Relaxed structures from a DFT study of these cases:
- an O vacancy with added NH near the interface of amorphous Al2O3 on amorphous InGaZnO4
- an O vacancy near the interface of amorphous Al2O3 on amorphous InGaZnO4

They can include metastable forms and reference structures, such as a clean host or a free molecule. Learned potentials proposed many of the starting structures, and made any amorphous part.

A periodic cell (Al52Ga20HIn20NO157Zn20, charge +3, net moment 1 μB), relaxed in r2SCAN:
271
Lattice="11 0 0 0 11 0 0 0 25.6374" pbc="T T T"
Ga 8.264 3.723 0.104
O 7.579 9.46 0.201
O 0.278 9.888 0.218
In 2.599 3.963 0.494
O 5.712 7.179 0.642
Zn 3.515 0.549 0.699
Zn 6.852 0.144 0.754
In 9.415 9.079 1.036
Ga 5.693 5.296 1.079
In 3.601 7.531 1.078
O 1.417 7.716 1.131
O 5.809 3.218 1.16
O 8.991 5.206 1.159
In 0.012 6.137 1.222
O 3.845 5.396 1.324
Zn 0.1 2.869 1.615
O 9.14 3.005 1.617
O 3.333 9.824 1.616
O 0.269 0.954 1.689
O 3.012 2.205 1.664
Zn 1.458 9.635 1.826
O 0.946 4.465 2.213
O 5.766 0.289 2.391
O 8.748 10.601 2.431
O 9.639 7.506 2.514
Ga 5.811 2.131 2.577
O 6.397 5.557 2.859
Zn 8.422 5.843 3.027
Ga 10.326 0.267 3.095
O 4.293 7.709 3.093
Ga 2.85 2.039 3.475
O 0.38 9.718 3.478
In 4.237 9.889 3.524
Zn 8.896 2.9 3.572
O 7.224 2.072 3.745
O 1.038 6.707 3.69
O 4.612 2.69 3.9
Zn 4.981 4.713 3.968
Ga 1.339 4.871 4.007
Ga 10.722 7.969 3.964
In 7.343 10.923 4.121
O 2.884 0.378 4.207
O 9.383 4.584 4.279
Zn 2.859 7.123 4.261
In 6.012 7.341 4.298
O 1.635 3.016 4.402
O 10.113 1.479 4.46
O 5.993 9.403 4.509
O 3.207 5.199 4.589
O 7.92 6.899 4.97
Zn 1.562 10.186 5.042
O 2.921 8.832 5.131
O 8.762 10.075 5.437
Ga 5.69 2.457 5.532
O 6.179 4.251 5.522
Zn 0.156 2.962 5.701
O 10.641 8.14 5.761
O 6.598 0.943 5.923
O 0.862 4.935 5.939
In 8.288 5.004 5.973
O 5.04 6.836 6.126
In 9.746 0.563 6.449
In 2.801 4.107 6.437
O 4.137 2.381 6.618
In 8.646 8.256 6.554
Zn 0.271 6.564 6.748
O 0.8 10.776 6.738
In 3.856 8.302 6.934
O 9.742 2.634 7.029
Zn 2.742 0.952 7.074
O 1.519 2.553 7.215
Zn 5.66 5.402 7.337
O 4.133 10.413 7.289
O 9.377 6.338 7.382
O 1.719 7.711 7.622
In 6.343 10.84 7.633
O 7.431 4.426 7.789
O 7.032 8.838 7.764
Ga 0.802 9.327 7.909
O 8.432 0.43 8.121
O 4.019 4.541 8.106
In 8.091 2.561 8.499
O 6.076 1.882 8.636
Ga 4.406 2.711 8.584
O 10.111 9.086 8.656
In 0.264 3.067 8.809
Zn 8.505 5.548 9.007
O 3.319 1.176 9.125
O 4.166 8.336 9.061
O 5.947 6.143 9.207
Ga 3.862 10.243 9.188
O 1.941 9.8 9.357
O 9.452 3.849 9.626
Zn 2.23 7.616 9.577
In 6.308 8.168 9.616
O 10.907 1.21 9.711
O 5.687 10.385 9.788
O 1.719 3.891 10.05
In 9.349 10.908 9.953
Zn 1.636 0.553 10.121
Ga 9.979 7.914 10.149
Ga 4.669 5.286 10.208
O 8.312 7.079 10.229
O 4.548 3.415 10.408
O 0.481 6.936 10.389
Zn 6.133 1.247 10.523
O 8.077 1.512 10.584
O 3.181 6.388 10.751
Ga 2.912 2.994 11.228
O 9.741 9.38 11.324
In 9.274 2.873 11.611
In 1.227 5.342 11.581
O 2.184 1.393 11.739
O 5.461 5.939 11.893
Zn 7.497 6.245 11.911
Ga 4.231 7.547 11.89
O 5.906 8.495 11.938
O 3.364 9.319 11.859
O 5.245 1.163 12.202
O 10.984 3.712 12.279
O 8.084 4.475 12.38
Zn 5.039 10.288 12.352
O 2.839 4.175 12.633
O 10.076 1.168 12.843
Ga 0.916 1.291 13.054
Ga 9.772 8.897 13.104
O 8.302 7.681 13.216
Ga 2.225 9.188 13.291
Zn 4.189 5.267 13.371
O 0.561 8.268 13.394
O 3.433 7.175 13.502
Ga 5.878 2.033 13.635
O 0.715 5.619 13.663
Ga 6.698 8.403 13.748
N 5.535 3.91 13.812
O 1.482 10.777 13.939
O 7.679 2.301 13.976
Al 0.169 4.009 14.052
Al 7.991 4.085 14.071
O 6.287 10.162 14.053
O 1.145 2.554 14.346
O 9.476 9.889 14.603
Al 0.664 7.005 14.65
In 9.235 1.001 14.781
H 2.977 3.131 14.769
O 9.569 3.876 14.855
O 7.465 5.513 15.019
O 3.098 9.204 15.011
O 5.75 7.566 15.214
O 5.299 1.412 15.34
Al 3.668 7.511 15.336
O 4.098 5.69 15.458
O 10.212 7.219 15.595
O 3.175 3.371 15.698
Al 1.967 10.422 15.668
Al 6.189 10.891 15.651
Al 5.825 5.693 15.813
O 1.979 6.817 15.76
Al 8.656 6.466 16.033
Al 1.234 2.424 16.149
O 0.768 4.236 16.125
Al 2.428 5.099 16.109
Al 9.833 8.953 16.093
O 7.814 0.28 16.24
O 2.253 1.011 16.307
O 10.483 1.862 16.387
Al 4.686 2.676 16.441
O 8.185 8.203 16.361
O 0.48 9.652 16.369
Al 9.771 3.539 16.697
O 5.79 4.042 16.666
O 5.526 9.726 16.776
Al 6.512 8.191 16.937
O 8.067 2.785 17.243
O 8.925 5.12 17.179
O 3.977 7.669 17.297
O 6.639 6.34 17.362
Al 7.279 4.32 17.613
O 2.739 10.146 17.647
Al 7.892 1.127 17.796
O 4.273 1.949 17.946
O 2.574 5.175 17.863
Al 4.208 9.307 17.87
O 1.516 2.548 18.065
Al 0.992 9.559 18.084
Al 2.623 1.021 18.166
Al 2.767 6.86 18.349
O 10.303 3.47 18.5
O 10.188 9.066 18.525
O 6.462 0.515 18.649
Al 1.168 4.293 18.634
O 1.391 7.921 18.55
O 6.746 8.478 18.71
O 0.887 0.191 18.843
O 9.33 0.786 18.762
Al 10.879 1.775 18.763
O 0.116 5.713 18.852
Al 9.458 5.018 19.239
Al 7.216 6.768 19.152
O 7.466 4.72 19.324
O 8.953 6.806 19.328
Al 10.709 7.403 19.257
Al 5.102 1.481 19.491
O 4.565 9.336 19.644
Al 9.482 10.256 19.65
Al 6.387 9.946 19.81
O 3.368 0.828 19.886
O 3.482 6.723 19.959
O 1.887 4.226 20.334
O 5.965 2.805 20.424
O 5.966 6.38 20.355
O 0.456 1.89 20.498
O 8.001 10.151 20.513
Al 0.974 0.162 20.75
Al 6.15 4.62 20.784
Al 4.861 7.743 20.761
O 2.053 9.724 20.834
O 5.612 0.347 20.923
O 9.785 4.653 20.953
O 0.131 7.44 20.974
Al 3.745 10.402 20.986
Al 2.963 5.454 21.066
O 10.445 10.332 21.079
Al 1.312 3.003 21.496
O 6.211 8.775 21.469
O 4.386 4.545 21.642
Al 6.579 1.702 21.764
Al 0.075 5.763 21.823
Al 1.664 8.141 21.766
O 3.63 8.292 21.994
Al 7.618 9.575 22.139
O 8.24 2.293 22.248
O 1.857 6.279 22.159
O 7.185 4.817 22.29
Al 8.867 4.14 22.402
O 2.697 2.417 22.489
O 1.004 0.407 22.559
O 0.492 4.002 22.651
O 3.875 10.92 22.775
Al 4.14 3.334 22.913
Al 10.613 10.18 22.87
O 9.072 9.036 22.986
O 7.101 0.098 23.093
O 5.597 2.328 23.131
O 9.813 5.962 23.062
Al 2.467 0.831 23.326
O 0.76 8.797 23.273
O 5.043 6.468 23.548
Al 4.156 7.933 23.624
Al 6.58 5.756 23.676
Al 5.366 10.847 23.746
Al 8.468 1.361 23.773
Al 9.301 7.438 23.774
O 9.943 0.438 24.156
O 9.304 3.654 24.166
O 7.6 7.132 24.201
O 5.391 9.134 24.228
Al 0.082 3.939 24.331
O 4.056 3.452 24.677
O 2.85 8.058 24.766
O 2.129 0.534 24.985
Al 5.684 2.613 25.039
Al 1.059 8.366 25.012
O 6.67 4.612 25.077
O 7.514 1.942 25.191
Al 6.567 8.201 25.178
O 5.199 0.789 25.259
O 0.521 2.544 25.306
O 0.997 5.125 25.25
O 10.265 7.616 25.265
Al 0.392 0.722 25.458

A periodic cell (Al52Ga20HIn20NO157Zn20, charge +3, net moment 1 μB), relaxed in r2SCAN:
271
Lattice="11 0 0 0 11 0 0 0 25.6374" pbc="T T T"
Ga 8.278 3.732 0.108
O 7.585 9.467 0.216
O 0.291 9.906 0.243
In 2.614 3.977 0.487
Zn 3.525 0.56 0.708
O 5.734 7.188 0.663
Zn 6.865 0.154 0.768
In 9.423 9.098 1.044
Ga 5.708 5.304 1.083
In 3.622 7.543 1.083
O 5.819 3.232 1.164
O 9.005 5.22 1.168
In 0.023 6.159 1.234
O 1.437 7.73 1.153
O 3.859 5.403 1.342
Zn 0.106 2.895 1.612
O 9.148 3.022 1.626
O 3.333 9.844 1.637
O 0.281 0.981 1.701
O 3.017 2.221 1.665
Zn 1.46 9.643 1.847
O 0.945 4.485 2.225
O 5.763 0.299 2.405
O 8.736 10.632 2.431
O 9.617 7.532 2.535
Ga 5.8 2.144 2.576
O 6.404 5.573 2.872
Zn 8.424 5.859 3.026
Ga 10.315 0.3 3.088
O 4.304 7.727 3.101
Ga 2.838 2.066 3.473
O 0.349 9.738 3.482
In 4.237 9.912 3.537
Zn 8.876 2.928 3.57
O 7.213 2.092 3.744
O 0.999 6.729 3.697
O 4.6 2.721 3.889
Zn 4.958 4.746 3.958
Ga 1.317 4.894 4.012
Ga 10.689 7.994 3.992
In 7.335 10.942 4.121
O 2.887 0.413 4.227
Zn 2.83 7.146 4.209
O 9.362 4.603 4.298
In 6.018 7.36 4.306
O 1.631 3.037 4.418
O 10.097 1.503 4.464
O 5.982 9.426 4.542
O 3.184 5.231 4.59
O 7.917 6.931 5.006
Zn 1.546 10.219 5.012
O 2.886 8.847 5.1
Ga 5.664 2.485 5.517
O 6.153 4.276 5.522
O 8.733 10.087 5.458
Zn 0.117 2.997 5.692
O 10.626 8.162 5.796
O 6.591 0.985 5.918
O 0.826 4.954 5.931
In 8.256 5.025 5.988
O 5.046 6.845 6.13
In 9.726 0.589 6.442
In 2.766 4.125 6.425
O 4.099 2.394 6.59
In 8.631 8.276 6.6
O 0.779 10.8 6.706
Zn 0.236 6.561 6.774
In 3.805 8.283 6.89
Zn 2.68 0.982 7.01
O 9.695 2.667 7.025
O 1.469 2.596 7.221
O 4.132 10.42 7.214
Zn 5.617 5.401 7.345
O 9.344 6.339 7.422
O 1.7 7.702 7.61
In 6.304 10.843 7.588
O 7.382 4.433 7.798
O 7.015 8.871 7.82
Ga 0.752 9.306 7.831
O 8.385 0.444 8.098
O 3.977 4.536 8.109
In 8.036 2.56 8.473
O 6.019 1.869 8.629
Ga 4.349 2.709 8.559
O 10.065 9.078 8.611
In 0.181 3.086 8.802
O 3.257 1.183 9.047
Zn 8.429 5.55 9.047
O 4.139 8.346 8.99
Ga 3.789 10.255 9.074
O 5.921 6.124 9.24
O 1.896 9.82 9.27
O 10.875 1.185 9.61
Zn 2.238 7.714 9.611
In 6.241 8.152 9.623
O 9.362 3.827 9.661
O 5.548 10.384 9.853
In 9.323 10.896 9.908
Zn 1.592 0.563 10.075
O 1.567 3.923 10.108
Ga 9.942 7.92 10.128
Ga 4.657 5.271 10.257
O 8.27 7.095 10.26
O 4.482 3.396 10.417
O 0.469 6.976 10.355
Zn 6.068 1.286 10.509
O 8.013 1.457 10.572
O 3.179 6.389 10.721
Ga 2.814 3.03 11.226
O 9.739 9.398 11.293
In 9.102 2.845 11.634
In 1.282 5.469 11.579
O 2.251 1.354 11.686
O 3.181 9.176 11.726
Zn 4.733 10.281 11.873
O 5.436 5.908 11.967
Zn 7.509 6.287 12.034
Ga 4.205 7.433 11.993
O 5.773 8.562 12.051
O 5.227 1.074 12.209
O 10.934 3.335 12.372
O 8.182 4.533 12.435
O 2.723 4.252 12.578
H 5.849 3.462 12.667
O 10.201 1.152 12.775
Ga 1.057 1.212 13.064
Ga 9.763 8.905 13.079
O 8.215 7.81 13.209
Ga 2.231 9.027 13.322
O 0.505 8.18 13.353
Zn 4.215 4.881 13.525
O 0.37 5.507 13.5
O 3.223 7.235 13.5
N 5.859 3.818 13.63
Ga 6.185 1.23 13.717
O 7.807 2.071 13.763
Ga 6.63 8.574 13.787
O 1.524 10.672 13.919
Al 0.086 3.885 14.148
Al 7.788 3.964 14.072
O 6.435 10.365 14.257
O 1.053 2.419 14.39
Al 0.588 6.864 14.562
O 9.537 9.959 14.55
In 9.403 1.077 14.878
O 9.435 3.643 14.877
O 7.472 5.519 15.01
O 3.11 9.168 15.068
O 5.76 7.64 15.222
Al 3.61 7.466 15.334
O 5.454 1.446 15.447
O 4.155 5.691 15.38
O 10.186 7.211 15.54
O 1.934 6.682 15.641
Al 1.984 10.389 15.68
O 3.113 3.389 15.836
Al 5.859 5.742 15.834
O 0.68 4.237 16.007
Al 8.64 6.474 16.034
Al 9.852 8.964 16.012
Al 6.289 10.951 15.963
Al 1.466 2.48 16.129
Al 2.458 5.019 16.107
O 2.311 0.96 16.32
O 7.974 0.273 16.36
Al 4.639 2.744 16.417
O 8.216 8.245 16.353
O 0.473 9.648 16.385
O 10.593 1.848 16.544
Al 9.839 3.543 16.72
O 5.816 4.086 16.671
O 5.531 9.695 16.869
Al 6.563 8.209 16.967
O 8.957 5.127 17.168
O 8.115 2.792 17.291
O 3.926 7.613 17.29
O 6.689 6.385 17.357
Al 7.312 4.316 17.609
O 2.739 10.113 17.686
Al 7.979 1.161 17.887
O 4.33 1.927 17.934
O 2.515 5.191 17.863
Al 4.179 9.241 17.895
O 1.589 2.573 18.074
Al 0.986 9.562 18.107
Al 2.671 1.013 18.165
Al 2.74 6.839 18.387
O 10.364 3.504 18.523
O 6.506 0.508 18.635
O 1.39 7.922 18.57
O 10.219 9.084 18.613
Al 10.94 1.776 18.681
Al 1.193 4.282 18.71
O 6.795 8.475 18.743
O 0.921 0.198 18.85
O 9.377 0.829 18.868
O 0.155 5.722 18.949
Al 7.247 6.764 19.174
O 7.483 4.737 19.322
Al 9.492 5.024 19.265
Al 10.723 7.422 19.305
O 8.979 6.804 19.35
Al 5.134 1.483 19.476
O 4.587 9.313 19.662
Al 9.508 10.278 19.702
Al 6.413 9.937 19.823
O 3.409 0.827 19.888
O 3.498 6.716 19.977
O 5.995 2.806 20.43
O 1.938 4.224 20.378
O 5.986 6.383 20.37
O 0.503 1.91 20.475
O 8.018 10.156 20.544
Al 0.989 0.188 20.755
Al 6.172 4.622 20.788
Al 4.879 7.743 20.778
O 5.645 0.345 20.917
O 2.07 9.743 20.864
O 9.787 4.659 20.986
O 0.138 7.462 21.025
Al 3.764 10.409 20.986
Al 2.989 5.462 21.105
O 10.467 10.357 21.124
Al 1.339 2.992 21.515
O 6.228 8.772 21.499
O 4.422 4.557 21.666
Al 6.596 1.699 21.767
Al 0.093 5.768 21.844
Al 1.678 8.156 21.792
O 3.644 8.286 22.011
O 1.875 6.289 22.185
Al 7.638 9.573 22.163
O 8.254 2.286 22.265
O 7.204 4.816 22.303
Al 8.875 4.116 22.413
O 2.73 2.42 22.508
O 1.019 0.444 22.575
O 0.517 4.002 22.662
O 3.901 10.923 22.782
Al 4.169 3.336 22.921
Al 10.639 10.202 22.896
O 9.095 9.047 23.016
O 7.118 0.095 23.118
O 5.619 2.323 23.142
O 9.86 5.966 23.11
Al 2.492 0.835 23.334
O 0.788 8.825 23.304
O 5.065 6.478 23.584
Al 4.172 7.941 23.639
Al 6.602 5.763 23.683
Al 8.477 1.354 23.789
Al 9.328 7.447 23.792
Al 5.384 10.851 23.76
O 9.96 0.45 24.185
O 9.319 3.654 24.178
O 7.623 7.138 24.213
Al 0.095 3.965 24.336
O 5.402 9.141 24.251
O 4.082 3.465 24.685
O 2.869 8.068 24.786
O 2.144 0.54 24.994
Al 5.701 2.615 25.047
Al 1.078 8.384 25.034
O 6.691 4.623 25.088
O 7.527 1.946 25.207
Al 6.582 8.203 25.186
O 5.212 0.795 25.274
O 0.546 2.568 25.316
O 1.013 5.144 25.266
O 10.283 7.634 25.291
Al 0.409 0.742 25.466

A periodic cell (Al52Ga20HIn20NO157Zn20, charge +3, net moment 1 μB), relaxed in r2SCAN:
271
Lattice="11 0 0 0 11 0 0 0 25.6374" pbc="T T T"
Ga 8.275 3.739 0.103
O 7.589 9.47 0.22
O 0.298 9.914 0.234
In 2.611 3.982 0.483
O 5.73 7.186 0.637
Zn 3.521 0.573 0.705
Zn 6.86 0.156 0.76
In 9.431 9.106 1.042
Ga 5.707 5.307 1.079
In 3.624 7.548 1.071
O 1.444 7.738 1.14
O 5.822 3.237 1.165
O 9.007 5.226 1.156
In 0.03 6.163 1.227
O 3.858 5.41 1.331
Zn 0.107 2.901 1.609
O 9.149 3.029 1.62
O 3.35 9.847 1.62
O 0.283 0.987 1.695
O 3.021 2.232 1.666
Zn 1.476 9.655 1.833
O 0.954 4.487 2.224
O 5.782 0.309 2.407
O 8.758 10.631 2.435
O 9.643 7.531 2.522
Ga 5.825 2.154 2.583
O 6.412 5.575 2.862
Zn 8.438 5.862 3.021
Ga 10.335 0.299 3.095
O 4.32 7.731 3.086
Ga 2.854 2.071 3.475
O 0.384 9.745 3.476
In 4.257 9.916 3.521
Zn 8.908 2.925 3.57
O 7.239 2.099 3.749
O 1.038 6.733 3.689
O 4.619 2.721 3.898
Zn 4.981 4.744 3.962
Ga 1.343 4.897 4.01
Ga 10.726 7.997 3.967
In 7.352 10.949 4.121
O 2.903 0.411 4.205
Zn 2.864 7.15 4.223
O 9.393 4.607 4.283
In 6.032 7.363 4.294
O 1.655 3.044 4.429
O 10.13 1.511 4.465
O 6.004 9.425 4.526
O 3.212 5.233 4.594
O 7.934 6.921 4.979
Zn 1.577 10.22 5.019
O 2.925 8.856 5.1
O 8.77 10.107 5.44
Ga 5.673 2.487 5.534
O 6.172 4.278 5.529
Zn 0.156 3.008 5.716
O 10.647 8.171 5.765
O 6.586 0.977 5.916
O 0.86 4.97 5.934
In 8.297 5.024 5.976
O 5.058 6.854 6.123
In 9.758 0.6 6.443
In 2.795 4.146 6.442
O 4.116 2.417 6.62
In 8.657 8.28 6.555
Zn 0.27 6.59 6.749
O 0.823 10.819 6.717
In 3.86 8.324 6.896
O 9.724 2.679 7.031
Zn 2.704 0.988 7.061
O 4.131 10.435 7.249
O 1.505 2.621 7.257
Zn 5.668 5.418 7.325
O 9.385 6.349 7.395
O 1.728 7.74 7.589
In 6.335 10.846 7.601
O 7.422 4.449 7.788
O 7.039 8.852 7.753
Ga 0.807 9.355 7.871
O 8.418 0.452 8.09
O 4.021 4.571 8.13
In 8.057 2.568 8.481
O 6.052 1.895 8.639
Ga 4.382 2.713 8.586
O 10.112 9.101 8.613
In 0.206 3.087 8.839
Zn 8.493 5.558 9.019
O 4.173 8.352 9.018
O 3.301 1.176 9.09
Ga 3.858 10.258 9.14
O 5.956 6.155 9.22
O 1.945 9.807 9.335
Zn 2.246 7.677 9.543
O 10.926 1.163 9.588
In 6.305 8.191 9.601
O 9.38 3.83 9.675
O 5.678 10.382 9.748
In 9.352 10.911 9.906
Zn 1.639 0.567 10.108
O 1.599 3.922 10.145
Ga 4.64 5.277 10.15
Ga 9.992 7.936 10.113
O 8.321 7.116 10.209
O 0.501 6.969 10.349
O 4.483 3.42 10.406
Zn 6.092 1.205 10.514
O 8.037 1.454 10.563
O 3.2 6.426 10.699
Ga 2.867 3.034 11.276
O 9.789 9.406 11.289
In 1.32 5.467 11.585
O 2.215 1.388 11.724
In 9.041 2.867 11.667
O 5.475 5.904 11.869
Zn 7.537 6.31 11.917
Ga 4.247 7.537 11.873
O 5.902 8.488 11.929
O 3.341 9.283 11.872
O 5.172 1.147 12.174
O 10.896 3.353 12.382
O 8.18 4.597 12.416
Zn 4.979 10.278 12.393
O 2.802 4.29 12.601
O 10.148 1.185 12.812
Ga 1.007 1.253 13.082
Ga 9.786 8.914 13.065
O 8.291 7.754 13.19
O 0.556 8.187 13.348
Ga 2.205 9.128 13.307
Zn 4.311 5.195 13.357
O 0.381 5.52 13.485
O 3.467 7.107 13.463
Ga 5.848 2 13.601
O 7.711 2.208 13.719
Ga 6.689 8.434 13.769
N 5.757 3.879 13.862
O 1.485 10.715 13.95
Al 7.79 4.092 14.054
O 6.224 10.184 14.06
Al 0.08 3.91 14.159
O 1.098 2.482 14.374
O 9.528 9.958 14.536
Al 0.597 6.864 14.56
In 9.273 1.11 14.832
H 5.327 3.87 14.781
O 9.423 3.692 14.87
O 3.076 9.131 15.011
O 7.487 5.571 15.062
O 5.772 7.609 15.241
Al 3.662 7.449 15.309
O 5.326 1.469 15.361
O 4.189 5.656 15.409
O 1.983 6.667 15.573
O 10.205 7.199 15.555
Al 1.978 10.376 15.701
Al 6.169 10.931 15.663
O 3.107 3.372 15.89
Al 5.878 5.765 15.907
O 0.674 4.25 16.017
Al 9.867 8.96 15.985
Al 1.449 2.475 16.125
Al 2.471 5.008 16.096
Al 8.659 6.477 16.097
O 7.817 0.287 16.218
O 2.294 0.952 16.33
O 8.24 8.259 16.357
O 0.473 9.624 16.389
O 10.566 1.843 16.48
Al 4.593 2.7 16.501
Al 9.82 3.524 16.708
O 5.786 4.073 16.755
O 5.527 9.743 16.795
Al 6.582 8.268 16.956
O 8.936 5.096 17.198
O 8.096 2.74 17.257
O 3.94 7.627 17.272
O 6.701 6.426 17.387
Al 7.314 4.247 17.648
O 2.732 10.086 17.661
Al 7.905 1.088 17.807
O 2.507 5.202 17.855
Al 4.209 9.264 17.87
O 4.298 1.874 17.987
O 1.558 2.559 18.07
Al 0.979 9.534 18.116
Al 2.633 0.987 18.187
Al 2.763 6.844 18.379
O 10.33 3.475 18.516
O 1.387 7.891 18.559
O 10.225 9.061 18.631
O 6.489 0.492 18.682
Al 10.902 1.755 18.668
Al 1.179 4.276 18.69
O 6.798 8.515 18.731
O 0.913 0.186 18.834
O 9.346 0.763 18.763
O 0.129 5.698 18.935
Al 7.239 6.79 19.163
O 7.482 4.698 19.341
Al 9.472 5.003 19.267
O 8.966 6.793 19.342
Al 10.716 7.398 19.302
Al 5.107 1.444 19.525
O 4.583 9.306 19.648
Al 9.491 10.265 19.692
Al 6.406 9.95 19.838
O 3.365 0.781 19.927
O 3.505 6.711 19.975
O 5.969 2.79 20.443
O 1.928 4.217 20.362
O 5.989 6.377 20.352
O 0.476 1.9 20.462
O 8.012 10.168 20.558
Al 0.987 0.182 20.742
Al 6.168 4.611 20.783
Al 4.886 7.735 20.771
O 2.024 9.704 20.837
O 5.627 0.328 20.953
O 9.779 4.652 20.991
O 0.119 7.437 21.022
Al 3.726 10.337 21.014
Al 2.985 5.452 21.092
O 10.452 10.372 21.113
Al 1.328 2.982 21.498
O 6.237 8.758 21.489
O 4.416 4.552 21.659
Al 6.592 1.688 21.773
Al 0.089 5.753 21.847
Al 1.651 8.143 21.783
O 3.651 8.337 21.987
O 1.881 6.293 22.173
Al 7.634 9.572 22.169
O 8.247 2.283 22.259
O 7.194 4.814 22.3
Al 8.857 4.102 22.407
O 2.724 2.421 22.495
O 1.024 0.436 22.559
O 0.526 4.002 22.654
O 3.88 10.912 22.796
Al 4.164 3.331 22.915
Al 10.633 10.206 22.885
O 9.095 9.047 23.014
O 7.12 0.098 23.123
O 5.61 2.309 23.146
O 9.872 5.961 23.124
Al 2.485 0.843 23.331
O 0.778 8.822 23.293
O 5.063 6.501 23.531
Al 4.176 7.966 23.62
Al 6.593 5.772 23.673
Al 8.478 1.36 23.789
Al 9.332 7.447 23.791
Al 5.377 10.868 23.755
O 9.963 0.456 24.176
O 9.314 3.646 24.167
O 7.622 7.142 24.203
O 5.411 9.154 24.24
Al 0.088 3.976 24.326
O 4.079 3.469 24.679
O 2.871 8.079 24.767
O 2.139 0.56 24.992
Al 5.698 2.621 25.048
Al 1.079 8.391 25.025
O 6.683 4.628 25.078
O 7.525 1.952 25.205
Al 6.588 8.212 25.178
O 5.209 0.801 25.277
O 0.537 2.579 25.31
O 1.013 5.15 25.258
O 10.285 7.641 25.289
Al 0.406 0.752 25.464
